Relaxed structures: I41/amd ZrSiO4(100) on R-3m BaNiF6(11-20)

2 cells of ZrSiO4(100) on 3 of BaNiF6(11-20), with [010] along [0001]; the film is strained by +4.8% and +4.7% in the plane and −2.3% along its normal. The learned potential PET-MAD placed the film on the substrate, for up to three pairs of terminations. DFT then relaxed up to 6 Å on each side of the interface, with the rest of the substrate held and the rest of the film rigid, and the same atoms of each slab alone.

The interface (15 Ba, 90 F, 15 Ni, 96 O, 24 Si and 24 Zr atoms), relaxed in r2SCAN+rVV10:
264
Lattice="3.3347 6.0555 0 -10.9962 6.0555 0 0 0 50.4" pbc="T T F"
F -2.017 3.671 6.626
F -8.236 9.726 6.626
F -3.459 9.726 6.626
F -4.24 2.413 6.651
F 0.537 2.413 6.651
F -5.682 8.469 6.651
F -2.332 1.426 7.816
F -8.551 7.481 7.816
F -3.774 7.481 7.816
Ni -3.11 3.034 7.851
Ni 1.667 3.034 7.851
F -3.887 4.644 7.852
F 0.89 4.644 7.852
Ni -4.552 9.09 7.851
F -5.329 10.699 7.852
Ba 0 0.008 7.997
Ba -6.219 6.064 7.997
Ba -1.442 6.064 7.997
F -4.213 2.427 9.138
F 0.563 2.427 9.138
F -1.971 3.627 9.115
F -5.656 8.482 9.138
F -8.19 9.682 9.115
F -3.414 9.682 9.115
F -9.743 5.481 10.349
F -4.966 5.481 10.349
F -0.189 5.481 10.349
F -7.488 6.649 10.34
F -2.711 6.649 10.34
F 2.066 6.649 10.34
Ba -5.5 3.031 11.548
Ba -0.723 3.031 11.548
Ba -6.942 9.086 11.548
F -7.864 4.447 11.568
F -3.087 4.447 11.568
F 1.69 4.447 11.568
Ni -8.609 6.06 11.589
Ni -3.832 6.06 11.589
Ni 0.945 6.06 11.589
F -9.353 7.672 11.587
F -4.576 7.672 11.587
F 0.201 7.672 11.587
F -9.745 5.472 12.824
F -4.968 5.472 12.824
F -0.191 5.472 12.824
F -7.47 6.639 12.824
F -2.693 6.639 12.824
F 2.083 6.639 12.824
F -4.247 2.445 13.972
F 0.53 2.445 13.972
F -1.972 3.611 13.972
F -5.689 8.5 13.972
F -8.192 9.666 13.972
F -3.415 9.666 13.972
Ba 0 0 15.21
F -2.368 1.41 15.21
Ni -3.11 3.028 15.21
Ni 1.667 3.028 15.21
F -3.851 4.645 15.21
F 0.926 4.645 15.21
Ba -6.219 6.056 15.21
Ba -1.442 6.056 15.21
F -8.587 7.466 15.21
F -3.811 7.466 15.21
Ni -4.552 9.083 15.21
F -5.293 10.701 15.21
F -4.247 2.445 16.448
F 0.53 2.445 16.448
F -1.972 3.611 16.448
F -5.689 8.5 16.448
F -8.192 9.666 16.448
F -3.415 9.666 16.448
F -9.745 5.472 17.595
F -4.968 5.472 17.595
F -0.191 5.472 17.595
F -7.47 6.639 17.595
F -2.693 6.639 17.595
F 2.083 6.639 17.595
Ba -0.714 3.012 18.85
F -7.834 4.415 18.83
F -3.095 4.443 18.792
F 1.686 4.417 18.758
Ni -8.58 6.029 18.835
Ni -3.836 6.045 18.832
Ni 0.962 6.031 18.822
Ba -2.139 9.053 18.846
F -9.327 7.633 18.876
F 0.227 7.647 18.858
F -4.586 7.658 18.884
Ba -6.948 9.082 18.863
F 2.141 6.575 20.026
F -9.661 5.428 20.107
F -4.951 5.44 20.088
F -0.161 5.439 20.062
F -7.424 6.591 20.068
F -2.721 6.616 20.087
F -2.11 3.612 21.131
F -8.257 9.801 21.087
F 0.49 2.52 21.244
F -0.994 8.384 21.185
F -5.729 8.444 21.703
F -3.518 9.633 21.714
F -2.304 1.314 22.275
Ni -3.134 2.868 22.396
Ni 1.696 3.155 22.41
F -8.505 7.597 22.397
F 0.893 4.739 22.493
Ba -1.581 5.917 22.454
Ba -6.248 5.996 22.504
Ba -10.891 6.163 22.451
F -3.972 4.452 22.573
F -3.821 7.442 22.975
Ni -4.632 9.034 22.994
F -5.41 10.639 22.982
F -8.107 9.887 23.494
F -1.959 3.397 23.602
F -0.797 8.128 23.595
F 0.666 2.581 23.716
F -5.736 8.195 24.284
F -3.547 9.831 24.294
O -2.264 5.801 25.3
O -10.415 6.137 25.303
O -4.645 3.383 25.467
O -8.047 8.527 25.451
O 1.547 4.878 26.335
O -7.687 5.971 26.282
O -5.002 5.954 26.263
Si -3.395 6.404 26.348
Zr -6.337 3.982 26.434
Si -9.293 5.521 26.354
O 0.088 7.025 26.356
Zr -6.349 7.944 26.422
O -3.631 8.034 26.423
Si -9.058 9.316 26.448
O -5.724 9.946 26.42
Zr -0.917 1.001 26.539
Si -3.638 2.588 26.461
O 0.375 2.731 26.492
O -2.075 3.116 26.483
Zr -0.787 4.851 26.535
O -2.503 5.799 27.663
O -10.199 6.106 27.667
O -8.079 8.889 27.743
O -4.614 3.022 27.755
O -1.385 1.209 28.52
O -6.858 4.274 28.48
O -0.318 4.643 28.518
O -5.839 7.637 28.475
Si -2.407 1.803 29.709
O 1.008 2.431 29.705
Zr -5.147 3.31 29.707
O -2.71 3.42 29.709
Si 0.704 4.047 29.707
O 2.24 4.635 29.714
Si -7.886 4.831 29.669
O -4.47 5.462 29.683
Zr -2.083 5.573 29.701
Zr -10.617 6.334 29.702
O -8.23 6.445 29.684
Si -4.814 7.077 29.667
O -0.608 7.27 29.717
O -3.267 7.654 29.685
Zr -7.553 8.597 29.702
O -6.097 10.308 29.687
O -1.402 1.255 30.894
O -6.9 4.283 30.894
O -0.299 4.595 30.894
O -5.797 7.623 30.894
O -4.72 3.082 31.729
O -2.484 5.795 31.726
O -10.218 6.11 31.729
O -7.982 8.823 31.726
Zr -0.98 1.02 32.924
Si -3.713 2.526 32.923
O 0.469 2.739 32.925
O -2.174 3.115 32.924
Zr -6.478 4.048 32.924
Zr -0.724 4.825 32.924
O 1.681 4.939 32.925
Si -9.211 5.554 32.923
O -5.029 5.766 32.925
O -7.673 6.143 32.924
Si -3.488 6.351 32.924
O -0.046 6.966 32.924
Zr -6.222 7.853 32.924
O -3.817 7.966 32.925
Si -8.986 9.379 32.924
O -5.544 9.994 32.924
O -4.716 3.081 34.121
O -2.484 5.797 34.12
O -10.214 6.109 34.121
O -7.982 8.824 34.12
O -1.402 1.253 34.953
O -6.9 4.281 34.953
O -0.303 4.596 34.955
O -5.801 7.624 34.955
Si -2.406 1.809 36.15
Si 0.704 4.04 36.15
O 2.242 4.629 36.15
Si -7.904 4.837 36.15
Zr -2.061 5.562 36.15
Si -4.794 7.068 36.15
O -3.256 7.657 36.15
Zr -7.559 8.59 36.15
O 1.035 2.425 36.15
Zr -5.14 3.311 36.151
O -2.736 3.425 36.152
O -4.463 5.452 36.15
Zr -10.638 6.339 36.151
O -8.234 6.452 36.152
O -0.612 7.28 36.151
O -6.111 10.308 36.151
O -1.402 1.255 37.347
O -6.9 4.283 37.347
O -0.299 4.595 37.347
O -5.797 7.623 37.347
O -4.72 3.082 38.181
O -2.484 5.795 38.179
O -10.218 6.11 38.181
O -7.982 8.823 38.179
Zr -0.996 1.031 39.373
Si -3.728 2.535 39.39
O 0.481 2.732 39.38
O -2.185 3.116 39.38
Zr -6.494 4.059 39.373
Zr -0.704 4.818 39.374
O 1.691 4.927 39.38
Si -9.226 5.563 39.39
O -5.017 5.76 39.38
O -7.683 6.144 39.38
Si -3.473 6.34 39.39
O -0.061 6.975 39.379
Zr -6.202 7.846 39.374
O -3.807 7.955 39.38
Si -8.971 9.368 39.39
O -5.559 10.003 39.379
O -4.761 3.104 40.579
O -2.44 5.771 40.579
O -10.259 6.131 40.579
O -7.938 8.799 40.579
O -1.454 1.28 41.383
O -6.953 4.308 41.383
O -0.248 4.564 41.382
O -5.746 7.592 41.382
Zr -5.281 3.387 42.574
Zr -1.922 5.483 42.574
Zr -10.779 6.415 42.574
Zr -7.42 8.511 42.574
Si -2.397 1.799 42.71
O 1.068 2.422 42.732
O -2.768 3.421 42.73
Si 0.693 4.044 42.712
O 2.265 4.594 42.732
Si -7.895 4.827 42.71
O -4.43 5.45 42.732
O -8.266 6.449 42.73
Si -4.805 7.072 42.712
O -0.635 7.306 42.73
O -3.233 7.622 42.732
O -6.133 10.334 42.73
O -1.284 1.186 43.735
O -6.782 4.214 43.735
O -0.421 4.659 43.735
O -5.919 7.686 43.735

The strained slab of I41/amd ZrSiO4(100) alone (96 O, 24 Si and 24 Zr atoms), relaxed in r2SCAN+rVV10:
144
Lattice="3.3347 6.0555 0 -10.9962 6.0555 0 0 0 32" pbc="T T F"
O -4.845 3.142 6.814
O -2.367 5.723 6.813
O -10.343 6.17 6.814
O -7.865 8.751 6.814
Si -3.727 2.526 7.838
O 0.443 2.764 7.818
O -2.157 3.074 7.818
O 1.637 4.931 7.818
Si -9.226 5.554 7.838
O -5.055 5.792 7.818
O -7.655 6.102 7.818
Si -3.484 6.339 7.838
O -0.016 6.962 7.818
O -3.861 7.959 7.818
Si -8.983 9.367 7.838
O -5.514 9.99 7.818
Zr -0.849 0.941 7.964
Zr -6.348 3.969 7.964
Zr -0.865 4.896 7.964
Zr -6.363 7.923 7.964
O -4.668 3.045 9.159
O -2.543 5.821 9.159
O -10.166 6.073 9.159
O -8.042 8.848 9.159
O -1.362 1.225 9.964
O -6.861 4.253 9.964
O -0.352 4.614 9.964
O -5.85 7.642 9.964
Si -2.399 1.796 11.149
Si 0.685 4.044 11.149
Si -7.897 4.824 11.149
Si -4.813 7.071 11.149
O 1.017 2.429 11.154
Zr -5.133 3.302 11.167
O -2.73 3.411 11.155
O 2.228 4.627 11.154
O -4.481 5.456 11.154
Zr -2.079 5.566 11.167
Zr -10.631 6.33 11.167
O -8.229 6.439 11.155
O -0.607 7.269 11.155
O -3.27 7.654 11.154
Zr -7.577 8.594 11.167
O -6.105 10.297 11.155
O -1.408 1.25 12.358
O -6.906 4.278 12.358
O -0.305 4.59 12.358
O -5.803 7.618 12.358
O -4.725 3.078 13.192
O -2.49 5.79 13.19
O -10.223 6.106 13.192
O -7.988 8.818 13.19
Zr -0.985 1.016 14.387
Si -3.718 2.522 14.387
O 0.464 2.734 14.388
O -2.18 3.111 14.387
Zr -6.484 4.044 14.387
Zr -0.73 4.82 14.388
O 1.675 4.934 14.389
Si -9.216 5.55 14.387
O -5.035 5.762 14.388
O -7.678 6.139 14.387
Si -3.493 6.346 14.387
O -0.052 6.962 14.387
Zr -6.228 7.848 14.388
O -3.823 7.962 14.389
Si -8.991 9.374 14.387
O -5.55 9.989 14.387
O -4.721 3.076 15.584
O -2.49 5.792 15.584
O -10.219 6.104 15.584
O -7.988 8.82 15.584
O -1.408 1.249 16.416
O -6.906 4.277 16.416
O -0.309 4.592 16.418
O -5.807 7.62 16.418
Si -2.412 1.805 17.613
O 1.03 2.42 17.614
Zr -5.146 3.307 17.614
O -2.741 3.42 17.615
Si 0.698 4.036 17.613
O 2.236 4.625 17.613
Si -7.91 4.832 17.613
O -4.468 5.448 17.614
Zr -2.067 5.558 17.613
Zr -10.644 6.334 17.614
O -8.239 6.448 17.615
Si -4.8 7.063 17.613
O -0.618 7.276 17.615
O -3.262 7.652 17.613
Zr -7.565 8.585 17.613
O -6.116 10.303 17.615
O -1.408 1.25 18.81
O -6.906 4.278 18.81
O -0.305 4.59 18.81
O -5.803 7.618 18.81
O -4.725 3.078 19.645
O -2.49 5.79 19.643
O -10.223 6.106 19.645
O -7.988 8.818 19.643
Zr -1.001 1.027 20.837
O 0.475 2.727 20.843
O -2.19 3.111 20.843
Zr -6.499 4.054 20.837
Zr -0.71 4.813 20.837
O 1.686 4.923 20.844
O -5.023 5.755 20.843
O -7.688 6.139 20.843
O -0.066 6.971 20.843
Zr -6.208 7.841 20.837
O -3.812 7.95 20.844
O -5.564 9.998 20.843
Si -3.733 2.53 20.853
Si -9.231 5.558 20.853
Si -3.479 6.335 20.853
Si -8.977 9.363 20.853
O -4.766 3.099 22.043
O -2.446 5.766 22.043
O -10.264 6.127 22.043
O -7.944 8.794 22.043
O -1.46 1.275 22.847
O -6.958 4.303 22.847
O -0.254 4.56 22.846
O -5.752 7.587 22.846
Zr -5.287 3.382 24.038
Zr -1.928 5.478 24.037
Zr -10.785 6.41 24.038
Zr -7.426 8.506 24.037
Si -2.403 1.794 24.174
O 1.062 2.418 24.195
O -2.774 3.417 24.194
Si 0.688 4.04 24.175
O 2.259 4.59 24.195
Si -7.901 4.822 24.174
O -4.436 5.446 24.195
O -8.272 6.445 24.194
Si -4.81 7.067 24.175
O -0.64 7.301 24.194
O -3.239 7.617 24.195
O -6.138 10.329 24.194
O -1.29 1.182 25.198
O -6.788 4.209 25.198
O -0.426 4.654 25.198
O -5.924 7.682 25.198
